Relaxed crystal structures

LiBaSrReN4 (P21/m), no spin, relaxed in r2SCAN:
{"group": "P2_1/m", "cell": {"a": 6.301, "b": 5.893, "c": 7.304, "beta": 105.46}, "sites": [["Li", "2e", 0.1784, 0.25, 0.3368], ["Sr", "2e", 0.724, 0.25, 0.4464], ["Ba", "2e", 0.7636, 0.25, 0.9542], ["Re", "2e", 0.2077, 0.25, 0.7733], ["N", "2e", 0.3544, 0.25, 0.0226], ["N", "2e", 0.3978, 0.25, 0.6196], ["N", "4f", 0.0282, 0.0051, 0.7245]]}

Ba2SrAl3N5 (P-1), no spin, relaxed in r2SCAN:
{"group": "P-1", "cell": {"a": 5.786, "b": 7.662, "c": 8.663, "alpha": 109.92, "beta": 101.07, "gamma": 99.21}, "sites": [["Sr", "2i", 0.1727, 0.17, 0.2159], ["Ba", "2i", 0.1581, 0.3485, 0.8823], ["Ba", "2i", 0.2998, 0.9321, 0.6082], ["Al", "2i", 0.1933, 0.4698, 0.5806], ["Al", "2i", 0.4093, 0.609, 0.298], ["Al", "2i", 0.4172, 0.8203, 0.9785], ["N", "2i", 0.1334, 0.5397, 0.3856], ["N", "2i", 0.2662, 0.0024, 0.923], ["N", "2i", 0.3292, 0.7227, 0.1394], ["N", "2i", 0.2934, 0.2384, 0.5338], ["N", "2i", 0.4457, 0.6096, 0.7854]]}

Ba3SrZrN4 (P-1), no spin, relaxed in r2SCAN:
{"group": "P-1", "cell": {"a": 6.806, "b": 6.693, "c": 9.9, "alpha": 72.32, "beta": 77.95, "gamma": 65.42}, "sites": [["Ba", "2i", 0.1987, 0.4722, 0.1205], ["Ba", "2i", 0.2408, 0.917, 0.3323], ["Ba", "2i", 0.2416, 0.2562, 0.5406], ["Sr", "2i", 0.2814, -0.0026, 0.9415], ["Zr", "2i", 0.2847, 0.651, 0.7469], ["N", "2i", 0.036, 0.8298, 0.8782], ["N", "2i", 0.1167, 0.6761, 0.583], ["N", "2i", 0.4353, 0.3225, 0.8793], ["N", "2i", 0.4966, 0.8258, 0.6929]]}
